Relaxed point defects in IrSiTe (Pbca)

Each is one defect in a periodic cell, named by the atoms that it adds and removes. Nearby atoms may have rearranged, and its site needn't be the most stable one. Unless it was free, the lattice is the bulk crystal's, which may come from another functional.

One Ir vacancy (Ir31Si32Te32, charge +1), loosely relaxed in r2SCAN:
95
Lattice="12.5858 0 0 6.2929 0 -11.6442 6.2929 12.5648 0" pbc="T T T"
Si 13.547 4.857 -10.853
Si 13.54 11.074 -10.877
Si 14.786 1.693 -10.818
Si 8.697 1.773 -10.803
Si 19.829 4.87 -10.847
Si 14.789 7.978 -10.846
Si 21.069 8.007 -10.847
Si 19.835 11.14 -10.844
Ir 12.641 0.759 -10.405
Ir 9.392 3.948 -10.404
Ir 15.668 3.893 -10.418
Ir 12.661 7.046 -10.408
Ir 18.95 7.05 -10.41
Ir 15.658 10.185 -10.4
Ir 21.951 10.198 -10.393
Te 18.196 3.149 -9.718
Te 10.164 0.033 -9.569
Te 16.461 0.102 -9.57
Te 11.886 3.231 -9.603
Te 16.452 6.348 -9.609
Te 10.159 6.391 -9.6
Te 11.863 9.504 -9.58
Te 18.175 9.495 -9.604
Te 8.727 3.208 -7.852
Te 15.03 3.211 -7.858
Te 13.301 6.351 -7.856
Te 19.591 6.353 -7.867
Te 13.299 12.556 -7.949
Te 13.293 0.079 -7.843
Te 15.02 9.479 -7.848
Te 21.314 9.499 -7.842
Ir 9.505 0.739 -7.071
Ir 15.796 0.752 -7.051
Ir 6.225 3.884 -7.095
Ir 12.516 3.89 -7.053
Ir 9.512 7.03 -7.059
Ir 15.808 7.03 -7.061
Ir 18.807 10.179 -7.057
Ir 12.511 10.165 -7.043
Si 5.356 1.678 -6.67
Si 11.626 1.705 -6.609
Si 10.397 4.843 -6.617
Si 16.692 4.839 -6.63
Si 11.633 7.972 -6.607
Si 17.929 7.982 -6.621
Si 10.392 11.13 -6.607
Si 16.679 11.108 -6.608
Si 7.237 4.57 -5.052
Si 8.476 1.418 -5.04
Si 14.767 1.434 -5.017
Si 13.539 4.574 -5.021
Si 8.485 7.717 -5.028
Si 14.778 7.714 -5.026
Si 13.535 10.861 -5.027
Si 19.839 10.853 -5.024
Ir 6.365 2.373 -4.616
Ir 12.648 2.383 -4.564
Ir 9.36 5.52 -4.591
Ir 15.664 5.522 -4.589
Ir 12.657 8.662 -4.577
Ir 18.951 8.667 -4.587
Ir 9.364 11.811 -4.573
Ir 15.659 11.805 -4.583
Te 3.859 3.073 -3.8
Te 10.135 3.066 -3.791
Te 5.583 6.207 -3.8
Te 11.871 6.205 -3.789
Te 10.152 9.348 -3.786
Te 16.443 9.347 -3.784
Te 11.872 12.492 -3.79
Te 18.161 12.484 -3.791
Te 7 3.071 -2.051
Te 13.291 3.079 -2.003
Te 8.732 6.214 -2.042
Te 15.021 6.227 -2.044
Te 7.01 9.347 -2.041
Te 13.302 9.356 -2.035
Te 8.732 12.495 -2.023
Te 15.016 12.486 -2.035
Ir 3.214 2.395 -1.238
Ir 9.506 2.375 -1.227
Ir 6.229 5.535 -1.248
Ir 12.517 5.54 -1.242
Ir 9.512 8.674 -1.235
Ir 15.81 8.683 -1.232
Ir 12.515 11.815 -1.236
Ir 18.821 11.831 -1.206
Si 11.582 1.377 -0.886
Si 5.348 1.442 -0.809
Si 4.104 4.61 -0.808
Si 10.39 4.59 -0.802
Si 5.344 7.729 -0.797
Si 11.636 7.73 -0.8
Si 10.401 10.858 -0.795
Si 16.687 10.879 -0.77

One Ir vacancy (Ir31Si32Te32, charge -3), relaxed in r2SCAN:
95
Lattice="12.5858 0 0 6.2929 0 -11.6442 6.2929 12.5648 0" pbc="T T T"
Ir 6.286 0.022 -11.61
Si 8.289 1.559 -11.049
Si 14.808 1.711 -10.891
Si 13.513 4.827 -10.868
Si 19.754 4.798 -10.847
Si 14.801 7.946 -10.831
Si 21.111 7.996 -10.848
Si 19.86 11.137 -10.834
Si 13.626 10.946 -10.495
Ir 12.666 0.76 -10.425
Ir 9.27 3.807 -10.446
Ir 15.637 3.923 -10.432
Ir 12.663 7.005 -10.397
Ir 18.987 7.04 -10.405
Ir 21.958 10.172 -10.36
Ir 15.714 10.093 -10.314
Te 16.614 0.086 -9.71
Te 10.114 0.067 -9.636
Te 11.836 3.195 -9.63
Te 18.11 3.205 -9.598
Te 10.146 6.296 -9.627
Te 16.463 6.347 -9.594
Te 18.226 9.488 -9.588
Te 11.834 9.384 -9.476
Te 13.336 0.068 -7.893
Te 8.69 3.176 -7.888
Te 15.014 3.21 -7.887
Te 13.31 6.346 -7.85
Te 19.603 6.361 -7.853
Te 15.045 9.469 -7.783
Te 21.323 9.516 -7.821
Te 13.347 12.52 -7.823
Ir 9.516 0.737 -7.062
Ir 15.842 0.755 -7.104
Ir 6.202 3.898 -7.068
Ir 12.499 3.907 -7.102
Ir 9.516 7.03 -7.064
Ir 15.83 7.035 -7.044
Ir 12.509 10.141 -6.964
Ir 18.819 10.193 -7.038
Si 5.384 1.673 -6.669
Si 11.647 1.683 -6.67
Si 10.366 4.831 -6.652
Si 16.671 4.834 -6.621
Si 11.639 7.958 -6.582
Si 17.95 7.993 -6.608
Si 10.398 11.144 -6.575
Si 16.709 11.142 -6.593
Si 14.783 1.416 -5.077
Si 13.537 4.606 -5.063
Si 8.467 1.425 -5.048
Si 7.225 4.574 -5.037
Si 8.503 7.733 -5.025
Si 14.81 7.734 -4.995
Si 13.53 10.883 -4.976
Si 19.798 10.895 -4.976
Ir 12.67 2.42 -4.685
Ir 6.358 2.376 -4.603
Ir 9.345 5.532 -4.603
Ir 15.659 5.534 -4.583
Ir 18.973 8.671 -4.577
Ir 9.345 11.809 -4.555
Ir 15.662 11.83 -4.577
Ir 12.677 8.658 -4.544
Te 10.132 3.099 -3.864
Te 11.832 0.052 -3.8
Te 3.851 3.045 -3.825
Te 5.571 6.207 -3.793
Te 11.865 6.219 -3.797
Te 10.16 9.358 -3.764
Te 16.485 9.389 -3.756
Te 11.839 12.497 -3.753
Te 13.343 3.178 -2.175
Te 6.944 3.075 -2.056
Te 8.712 6.218 -2.054
Te 15.027 6.267 -2.021
Te 7.062 9.363 -2.044
Te 13.337 9.369 -2.015
Te 15.059 12.497 -2.007
Te 8.546 12.481 -1.941
Ir 3.213 2.39 -1.285
Ir 9.455 2.471 -1.336
Ir 12.509 5.556 -1.25
Si 11.546 1.611 -1.168
Ir 6.187 5.525 -1.242
Ir 9.535 8.641 -1.216
Ir 15.903 8.756 -1.198
Ir 12.506 11.804 -1.22
Si 5.309 1.425 -0.811
Si 4.062 4.567 -0.799
Si 10.372 4.616 -0.816
Si 11.66 7.735 -0.779
Si 5.418 7.765 -0.8
Si 10.36 10.857 -0.76
Si 16.885 11.01 -0.588

One Ir vacancy (Ir31Si32Te32, charge -2, atomic moments summing to 0.8 μB), relaxed in r2SCAN:
95
Lattice="12.5858 0 0 6.2929 0 -11.6442 6.2929 12.5648 0" pbc="T T T"
Ir 18.871 0.013 -11.62
Si 8.295 1.562 -11.042
Si 14.797 1.717 -10.895
Si 13.512 4.824 -10.868
Si 19.76 4.8 -10.847
Si 14.794 7.939 -10.832
Si 21.105 7.999 -10.848
Si 19.862 11.135 -10.831
Si 13.629 10.939 -10.499
Ir 12.663 0.759 -10.428
Ir 9.277 3.808 -10.442
Ir 15.64 3.923 -10.432
Ir 12.654 7.001 -10.394
Ir 18.982 7.039 -10.403
Ir 21.963 10.17 -10.356
Ir 15.715 10.083 -10.314
Te 16.596 0.095 -9.715
Te 10.114 0.061 -9.637
Te 11.839 3.192 -9.631
Te 18.115 3.208 -9.604
Te 10.133 6.296 -9.633
Te 16.46 6.344 -9.594
Te 18.229 9.487 -9.585
Te 11.84 9.386 -9.48
Te 13.332 0.065 -7.895
Te 8.693 3.173 -7.885
Te 15.02 3.207 -7.886
Te 19.599 6.361 -7.851
Te 13.305 6.345 -7.845
Te 15.057 9.469 -7.782
Te 21.327 9.51 -7.813
Te 13.347 12.52 -7.819
Ir 9.515 0.734 -7.063
Ir 15.841 0.742 -7.099
Ir 6.205 3.894 -7.072
Ir 12.506 3.903 -7.103
Ir 9.51 7.028 -7.062
Ir 15.824 7.032 -7.038
Ir 12.515 10.132 -6.965
Ir 18.822 10.191 -7.035
Si 5.384 1.673 -6.671
Si 11.645 1.683 -6.67
Si 10.372 4.828 -6.656
Si 16.676 4.832 -6.623
Si 11.637 7.951 -6.58
Si 17.947 7.991 -6.605
Si 10.405 11.134 -6.573
Si 16.714 11.144 -6.59
Si 8.461 1.423 -5.052
Si 14.774 1.429 -5.078
Si 13.539 4.613 -5.066
Si 7.228 4.576 -5.04
Si 8.499 7.735 -5.023
Si 14.804 7.737 -4.99
Si 13.532 10.883 -4.977
Si 19.797 10.893 -4.973
Ir 12.663 2.431 -4.683
Ir 6.353 2.379 -4.607
Ir 9.351 5.535 -4.608
Ir 15.665 5.537 -4.584
Ir 18.97 8.674 -4.573
Ir 9.342 11.824 -4.556
Ir 15.662 11.833 -4.576
Ir 12.669 8.662 -4.542
Te 10.118 3.099 -3.866
Te 11.83 0.053 -3.807
Te 3.847 3.054 -3.831
Te 5.576 6.207 -3.795
Te 11.87 6.22 -3.801
Te 10.155 9.36 -3.762
Te 16.481 9.391 -3.758
Te 11.845 12.5 -3.752
Te 13.333 3.174 -2.167
Te 6.942 3.078 -2.06
Te 8.714 6.222 -2.053
Te 15.041 6.267 -2.013
Te 7.057 9.36 -2.038
Te 13.335 9.372 -2.014
Te 15.059 12.503 -2.006
Te 8.58 12.471 -1.942
Ir 3.207 2.392 -1.287
Ir 9.454 2.481 -1.337
Ir 12.519 5.561 -1.252
Si 11.54 1.616 -1.164
Ir 6.191 5.525 -1.243
Ir 9.533 8.642 -1.215
Ir 15.897 8.755 -1.202
Ir 12.51 11.806 -1.218
Si 5.309 1.428 -0.814
Si 4.068 4.564 -0.797
Si 10.378 4.624 -0.815
Si 11.661 7.739 -0.779
Si 5.413 7.763 -0.799
Si 10.373 10.85 -0.755
Si 16.877 11.004 -0.595

One Si vacancy (Ir32Si31Te32, charge +2), relaxed in r2SCAN:
95
Lattice="12.5858 0 0 6.2929 0 -11.6442 6.2929 12.5648 0" pbc="T T T"
Si 13.546 4.846 -10.869
Si 14.772 7.988 -10.854
Si 19.827 11.122 -10.852
Si 8.486 1.707 -10.834
Si 14.776 1.693 -10.849
Si 19.872 4.866 -10.841
Si 21.074 7.98 -10.85
Si 13.536 11.134 -10.842
Ir 12.654 0.749 -10.41
Ir 6.357 0.772 -10.378
Ir 9.383 3.899 -10.391
Ir 15.66 3.893 -10.398
Ir 12.656 7.023 -10.425
Ir 18.952 7.034 -10.388
Ir 15.652 10.182 -10.405
Ir 21.948 10.17 -10.411
Te 10.143 0.072 -9.605
Te 16.429 0.06 -9.609
Te 11.888 3.206 -9.618
Te 18.189 3.221 -9.588
Te 10.155 6.354 -9.602
Te 16.434 6.359 -9.605
Te 11.868 9.49 -9.617
Te 18.154 9.494 -9.61
Te 13.278 0.065 -7.862
Te 15.011 3.198 -7.866
Te 13.289 6.353 -7.869
Te 15.011 9.499 -7.859
Te 21.297 9.481 -7.866
Te 6.996 0.06 -7.838
Te 8.726 3.224 -7.808
Te 19.566 6.331 -7.846
Ir 15.776 0.742 -7.064
Ir 9.507 0.755 -7.055
Ir 12.524 3.891 -7.075
Ir 15.784 7.038 -7.068
Ir 12.503 10.174 -7.062
Ir 18.8 10.173 -7.065
Ir 6.171 3.888 -7.011
Ir 9.514 7.022 -7.049
Si 5.288 1.663 -6.611
Si 11.627 1.702 -6.618
Si 16.648 4.835 -6.617
Si 10.43 4.852 -6.613
Si 11.632 7.991 -6.623
Si 17.893 7.994 -6.616
Si 10.374 11.114 -6.624
Si 16.682 11.125 -6.615
Si 14.762 1.446 -5.029
Si 8.461 1.464 -5.047
Si 13.552 4.552 -5.049
Si 14.777 7.729 -5.033
Si 8.535 7.765 -5.023
Si 13.552 10.858 -5.036
Si 19.827 10.852 -5.029
Ir 6.336 2.393 -4.604
Ir 12.645 2.387 -4.582
Ir 15.638 5.529 -4.603
Ir 9.536 5.622 -4.55
Ir 12.651 8.677 -4.578
Ir 18.975 8.652 -4.601
Ir 9.36 11.826 -4.585
Ir 15.658 11.823 -4.58
Te 5.737 6.07 -3.98
Te 3.837 3.076 -3.78
Te 10.136 3.108 -3.786
Te 11.919 6.216 -3.774
Te 16.463 9.325 -3.794
Te 10.166 9.389 -3.769
Te 11.869 12.494 -3.791
Te 18.158 12.496 -3.781
Te 7 3.038 -2.047
Te 13.279 3.069 -2.03
Te 8.753 6.223 -2.039
Te 15.042 6.213 -2.044
Te 7.001 9.337 -2.046
Te 13.306 9.354 -2.027
Te 8.718 12.496 -2.034
Te 15.028 12.486 -2.038
Ir 6.23 5.496 -1.282
Ir 3.205 2.391 -1.228
Ir 9.506 2.381 -1.232
Ir 12.505 5.523 -1.218
Ir 9.512 8.675 -1.231
Ir 15.808 8.66 -1.242
Ir 12.51 11.812 -1.247
Ir 18.8 11.819 -1.227
Si 5.327 1.441 -0.792
Si 11.622 1.442 -0.782
Si 4.116 4.567 -0.794
Si 10.378 4.58 -0.789
Si 5.339 7.687 -0.824
Si 11.628 7.728 -0.773
Si 10.389 10.87 -0.79
Si 16.686 10.854 -0.793

One Si vacancy (Ir32Si31Te32, charge -2), relaxed in r2SCAN:
95
Lattice="12.5858 0 0 6.2929 0 -11.6442 6.2929 12.5648 0" pbc="T T T"
Si 14.768 1.711 -10.861
Si 13.528 4.839 -10.862
Si 8.485 1.716 -10.845
Si 19.831 4.855 -10.848
Si 14.778 7.982 -10.841
Si 21.073 7.986 -10.838
Si 13.534 11.13 -10.845
Si 19.826 11.129 -10.836
Ir 6.366 0.751 -10.414
Ir 12.651 0.759 -10.407
Ir 9.362 3.905 -10.402
Ir 15.653 3.898 -10.421
Ir 12.655 7.039 -10.398
Ir 18.956 7.035 -10.393
Ir 15.655 10.179 -10.401
Ir 21.951 10.181 -10.397
Te 10.142 0.082 -9.611
Te 16.44 0.083 -9.608
Te 11.859 3.213 -9.612
Te 18.159 3.222 -9.64
Te 10.144 6.356 -9.6
Te 16.447 6.35 -9.604
Te 11.872 9.494 -9.607
Te 18.165 9.496 -9.599
Te 6.991 0.077 -7.858
Te 13.291 0.075 -7.856
Te 15.012 3.205 -7.87
Te 13.305 6.35 -7.859
Te 15.022 9.496 -7.852
Te 8.679 3.228 -7.798
Te 19.59 6.327 -7.794
Te 21.308 9.503 -7.845
Ir 6.148 3.843 -7.183
Ir 9.509 0.748 -7.064
Ir 15.799 0.746 -7.061
Ir 12.506 3.891 -7.073
Ir 15.809 7.04 -7.062
Ir 12.517 10.175 -7.054
Ir 18.799 10.188 -7.053
Ir 9.515 7.047 -7.047
Si 5.338 1.734 -6.602
Si 11.622 1.703 -6.625
Si 16.705 4.829 -6.635
Si 10.402 4.859 -6.62
Si 11.645 7.984 -6.619
Si 17.939 7.979 -6.602
Si 10.394 11.134 -6.614
Si 16.679 11.131 -6.613
Si 8.431 1.434 -5.051
Si 13.567 4.539 -5.052
Si 14.778 1.436 -5.028
Si 8.499 7.745 -5.015
Si 14.795 7.711 -5.024
Si 13.536 10.857 -5.016
Si 19.824 10.867 -5.02
Ir 6.311 2.244 -4.562
Ir 12.647 2.382 -4.589
Ir 15.663 5.513 -4.607
Ir 9.489 5.596 -4.563
Ir 12.66 8.66 -4.576
Ir 18.956 8.683 -4.578
Ir 9.363 11.809 -4.578
Ir 15.659 11.804 -4.58
Te 5.735 6.099 -3.901
Te 3.871 3.049 -3.797
Te 10.131 3.085 -3.803
Te 11.894 6.197 -3.795
Te 16.454 9.33 -3.781
Te 10.155 9.364 -3.772
Te 11.869 12.467 -3.768
Te 18.158 12.495 -3.785
Te 7.016 3.096 -2.09
Te 15.041 6.213 -2.058
Te 13.298 3.071 -2.036
Te 8.731 6.22 -2.037
Te 6.994 9.345 -2.032
Te 13.296 9.352 -2.018
Te 8.727 12.493 -2.03
Te 15.015 12.497 -2.03
Ir 3.223 2.393 -1.242
Ir 9.511 2.392 -1.242
Ir 6.213 5.535 -1.23
Ir 12.502 5.54 -1.248
Ir 9.511 8.674 -1.227
Ir 15.8 8.67 -1.231
Ir 12.508 11.804 -1.224
Ir 18.802 11.808 -1.239
Si 11.631 1.441 -0.799
Si 5.372 1.466 -0.812
Si 4.106 4.577 -0.797
Si 10.384 4.585 -0.802
Si 5.333 7.7 -0.816
Si 11.631 7.725 -0.776
Si 10.388 10.867 -0.787
Si 16.677 10.863 -0.793

One Si vacancy (Ir32Si31Te32, charge +1, atomic moments summing to 0.8 μB), relaxed in r2SCAN:
95
Lattice="12.5858 0 0 6.2929 0 -11.6442 6.2929 12.5648 0" pbc="T T T"
Si 14.775 1.698 -10.851
Si 13.543 4.848 -10.867
Si 8.489 1.708 -10.835
Si 19.864 4.867 -10.842
Si 14.774 7.989 -10.849
Si 21.075 7.983 -10.849
Si 13.536 11.135 -10.841
Si 19.827 11.124 -10.848
Ir 6.36 0.769 -10.384
Ir 12.654 0.751 -10.408
Ir 9.38 3.901 -10.392
Ir 15.659 3.895 -10.4
Ir 12.656 7.028 -10.419
Ir 18.954 7.035 -10.392
Ir 15.653 10.183 -10.404
Ir 21.95 10.172 -10.409
Te 10.143 0.074 -9.603
Te 16.433 0.065 -9.606
Te 11.883 3.208 -9.62
Te 18.188 3.219 -9.6
Te 10.153 6.358 -9.602
Te 16.438 6.36 -9.606
Te 11.87 9.492 -9.615
Te 18.158 9.497 -9.608
Te 13.283 0.069 -7.86
Te 15.004 3.196 -7.866
Te 13.291 6.354 -7.867
Te 15.014 9.501 -7.857
Te 21.302 9.491 -7.86
Te 6.994 0.068 -7.841
Te 8.713 3.225 -7.813
Te 19.571 6.346 -7.834
Ir 15.783 0.745 -7.061
Ir 9.502 0.756 -7.053
Ir 6.161 3.889 -7.08
Ir 12.514 3.893 -7.075
Ir 15.786 7.04 -7.068
Ir 12.506 10.175 -7.06
Ir 18.799 10.18 -7.064
Ir 9.513 7.033 -7.046
Si 5.305 1.69 -6.597
Si 11.623 1.702 -6.62
Si 16.651 4.836 -6.638
Si 10.418 4.858 -6.614
Si 11.635 7.991 -6.624
Si 17.904 7.992 -6.619
Si 10.378 11.122 -6.622
Si 16.681 11.128 -6.614
Si 8.448 1.443 -5.037
Si 14.763 1.438 -5.026
Si 13.555 4.544 -5.05
Si 14.782 7.721 -5.03
Si 8.527 7.764 -5.02
Si 13.548 10.854 -5.03
Si 19.823 10.854 -5.026
Ir 6.314 2.321 -4.565
Ir 12.643 2.384 -4.584
Ir 15.648 5.517 -4.611
Ir 9.521 5.617 -4.551
Ir 12.652 8.669 -4.578
Ir 18.97 8.656 -4.599
Ir 9.359 11.818 -4.584
Ir 15.659 11.814 -4.578
Te 5.741 6.063 -3.977
Te 3.839 3.058 -3.78
Te 10.135 3.102 -3.791
Te 11.912 6.209 -3.781
Te 16.462 9.323 -3.793
Te 10.162 9.382 -3.77
Te 11.863 12.475 -3.793
Te 18.159 12.493 -3.781
Te 15.045 6.212 -2.051
Te 7.011 3.059 -2.048
Te 13.286 3.068 -2.029
Te 8.751 6.225 -2.038
Te 7 9.34 -2.043
Te 13.304 9.354 -2.026
Te 8.722 12.496 -2.03
Te 15.026 12.492 -2.033
Ir 6.229 5.509 -1.272
Ir 3.212 2.392 -1.229
Ir 9.511 2.387 -1.231
Ir 12.505 5.525 -1.227
Ir 9.513 8.676 -1.229
Ir 15.808 8.663 -1.241
Ir 12.511 11.811 -1.242
Ir 18.802 11.817 -1.228
Si 11.627 1.442 -0.786
Si 5.344 1.45 -0.799
Si 4.116 4.569 -0.795
Si 10.38 4.582 -0.79
Si 5.341 7.694 -0.821
Si 11.631 7.728 -0.777
Si 10.389 10.871 -0.788
Si 16.684 10.857 -0.794

One Si vacancy (Ir32Si31Te32, charge -1, atomic moments summing to 0.7 μB), relaxed in r2SCAN:
95
Lattice="12.5858 0 0 6.2929 0 -11.6442 6.2929 12.5648 0" pbc="T T T"
Si 14.769 1.708 -10.86
Si 13.529 4.841 -10.864
Si 8.487 1.711 -10.841
Si 19.839 4.857 -10.847
Si 14.776 7.985 -10.841
Si 21.074 7.985 -10.84
Si 13.535 11.131 -10.843
Si 19.827 11.128 -10.837
Ir 6.363 0.754 -10.41
Ir 12.652 0.758 -10.406
Ir 9.368 3.904 -10.395
Ir 15.652 3.899 -10.417
Ir 12.653 7.035 -10.404
Ir 18.955 7.036 -10.394
Ir 15.655 10.18 -10.4
Ir 21.951 10.178 -10.402
Te 10.143 0.079 -9.606
Te 16.438 0.079 -9.609
Te 11.866 3.213 -9.614
Te 18.164 3.216 -9.643
Te 10.146 6.358 -9.596
Te 16.442 6.354 -9.606
Te 11.872 9.494 -9.609
Te 18.164 9.499 -9.599
Te 6.987 0.076 -7.854
Te 13.287 0.074 -7.858
Te 15.005 3.199 -7.872
Te 13.299 6.35 -7.86
Te 15.02 9.498 -7.852
Te 8.684 3.223 -7.809
Te 19.586 6.345 -7.806
Te 21.31 9.503 -7.849
Ir 6.142 3.864 -7.181
Ir 9.501 0.749 -7.058
Ir 15.793 0.748 -7.062
Ir 12.506 3.891 -7.072
Ir 15.8 7.04 -7.063
Ir 12.514 10.175 -7.054
Ir 18.8 10.186 -7.056
Ir 9.515 7.046 -7.039
Si 5.332 1.734 -6.6
Si 11.619 1.702 -6.623
Si 16.679 4.83 -6.649
Si 10.404 4.861 -6.616
Si 11.644 7.987 -6.621
Si 17.93 7.984 -6.608
Si 10.39 11.134 -6.616
Si 16.681 11.13 -6.613
Si 13.568 4.538 -5.052
Si 8.425 1.422 -5.042
Si 14.772 1.435 -5.028
Si 14.794 7.712 -5.025
Si 8.509 7.761 -5.016
Si 13.541 10.853 -5.02
Si 19.824 10.865 -5.021
Ir 12.644 2.383 -4.588
Ir 15.668 5.509 -4.611
Ir 9.504 5.616 -4.552
Ir 12.659 8.658 -4.576
Ir 18.96 8.677 -4.582
Ir 9.361 11.812 -4.578
Ir 15.66 11.805 -4.578
Ir 6.293 2.231 -4.548
Te 5.758 6.081 -3.931
Te 3.857 3.044 -3.787
Te 10.128 3.094 -3.804
Te 11.907 6.199 -3.792
Te 16.457 9.328 -3.784
Te 10.16 9.371 -3.769
Te 11.866 12.457 -3.772
Te 18.158 12.494 -3.783
Te 7.016 3.091 -2.083
Te 15.046 6.212 -2.055
Te 13.295 3.069 -2.033
Te 8.744 6.225 -2.035
Te 6.997 9.345 -2.034
Te 13.3 9.352 -2.019
Te 8.726 12.496 -2.027
Te 15.019 12.497 -2.031
Ir 3.221 2.395 -1.234
Ir 9.51 2.392 -1.242
Ir 6.221 5.531 -1.245
Ir 12.505 5.535 -1.243
Ir 9.512 8.676 -1.225
Ir 15.805 8.666 -1.234
Ir 12.51 11.807 -1.227
Ir 18.803 11.81 -1.236
Si 11.628 1.44 -0.799
Si 5.369 1.464 -0.81
Si 4.113 4.574 -0.793
Si 10.384 4.583 -0.799
Si 5.339 7.701 -0.816
Si 11.632 7.727 -0.778
Si 10.389 10.87 -0.784
Si 16.681 10.861 -0.794

One Si vacancy (Ir32Si31Te32, charge -3, atomic moments summing to 0.8 μB), loosely relaxed in r2SCAN:
95
Lattice="12.5858 0 0 6.2929 0 -11.6442 6.2929 12.5648 0" pbc="T T T"
Si 14.767 1.718 -10.864
Si 13.528 4.838 -10.863
Si 8.485 1.718 -10.847
Si 19.835 4.85 -10.84
Si 14.783 7.979 -10.844
Si 21.078 7.984 -10.836
Si 13.534 11.129 -10.849
Si 19.827 11.13 -10.836
Ir 6.366 0.75 -10.424
Ir 12.652 0.762 -10.405
Ir 9.365 3.902 -10.395
Ir 15.655 3.902 -10.426
Ir 12.659 7.04 -10.399
Ir 18.961 7.036 -10.389
Ir 15.658 10.178 -10.403
Ir 21.951 10.182 -10.398
Te 10.142 0.084 -9.613
Te 16.439 0.086 -9.612
Te 11.86 3.215 -9.602
Te 18.161 3.223 -9.646
Te 10.149 6.356 -9.596
Te 16.452 6.35 -9.604
Te 11.874 9.497 -9.609
Te 18.168 9.495 -9.599
Te 6.988 0.078 -7.864
Te 13.286 0.078 -7.854
Te 15.008 3.211 -7.867
Te 13.302 6.354 -7.857
Te 15.021 9.494 -7.852
Te 8.671 3.23 -7.785
Te 19.592 6.318 -7.788
Te 21.31 9.5 -7.845
Ir 6.136 3.835 -7.18
Ir 9.505 0.743 -7.067
Ir 15.793 0.745 -7.065
Ir 12.501 3.897 -7.062
Ir 15.813 7.04 -7.061
Ir 9.518 7.052 -7.051
Ir 12.515 10.18 -7.059
Ir 18.799 10.187 -7.056
Si 5.33 1.729 -6.609
Si 11.614 1.709 -6.623
Si 16.708 4.828 -6.625
Si 10.395 4.863 -6.591
Si 11.647 7.987 -6.61
Si 17.943 7.975 -6.603
Si 10.393 11.135 -6.616
Si 16.678 11.129 -6.614
Si 8.42 1.431 -5.055
Si 14.773 1.44 -5.029
Si 13.551 4.568 -5.03
Si 8.492 7.723 -5.01
Si 14.797 7.702 -5.021
Si 13.533 10.86 -5.016
Si 19.824 10.865 -5.02
Ir 6.294 2.232 -4.577
Ir 12.64 2.386 -4.59
Ir 15.671 5.514 -4.601
Ir 9.486 5.612 -4.556
Ir 12.679 8.663 -4.578
Ir 18.955 8.684 -4.58
Ir 9.361 11.807 -4.58
Ir 15.658 11.803 -4.583
Te 5.726 6.094 -3.903
Te 3.87 3.051 -3.801
Te 10.098 3.091 -3.819
Te 11.904 6.218 -3.771
Te 16.456 9.328 -3.781
Te 10.157 9.356 -3.781
Te 11.869 12.463 -3.76
Te 18.157 12.498 -3.789
Te 7.011 3.095 -2.103
Te 15.054 6.205 -2.053
Te 13.298 3.076 -2.042
Te 8.723 6.215 -2.049
Te 7.001 9.343 -2.036
Te 13.302 9.348 -2.021
Te 8.729 12.492 -2.032
Te 15.015 12.498 -2.034
Ir 3.224 2.391 -1.242
Ir 9.51 2.395 -1.246
Ir 6.215 5.531 -1.227
Ir 12.527 5.539 -1.235
Ir 9.516 8.67 -1.229
Ir 15.805 8.668 -1.229
Ir 12.509 11.804 -1.222
Ir 18.803 11.807 -1.244
Si 11.631 1.445 -0.806
Si 5.375 1.465 -0.813
Si 4.109 4.574 -0.792
Si 10.392 4.59 -0.811
Si 5.34 7.696 -0.821
Si 11.638 7.716 -0.78
Si 10.391 10.862 -0.791
Si 16.678 10.863 -0.796
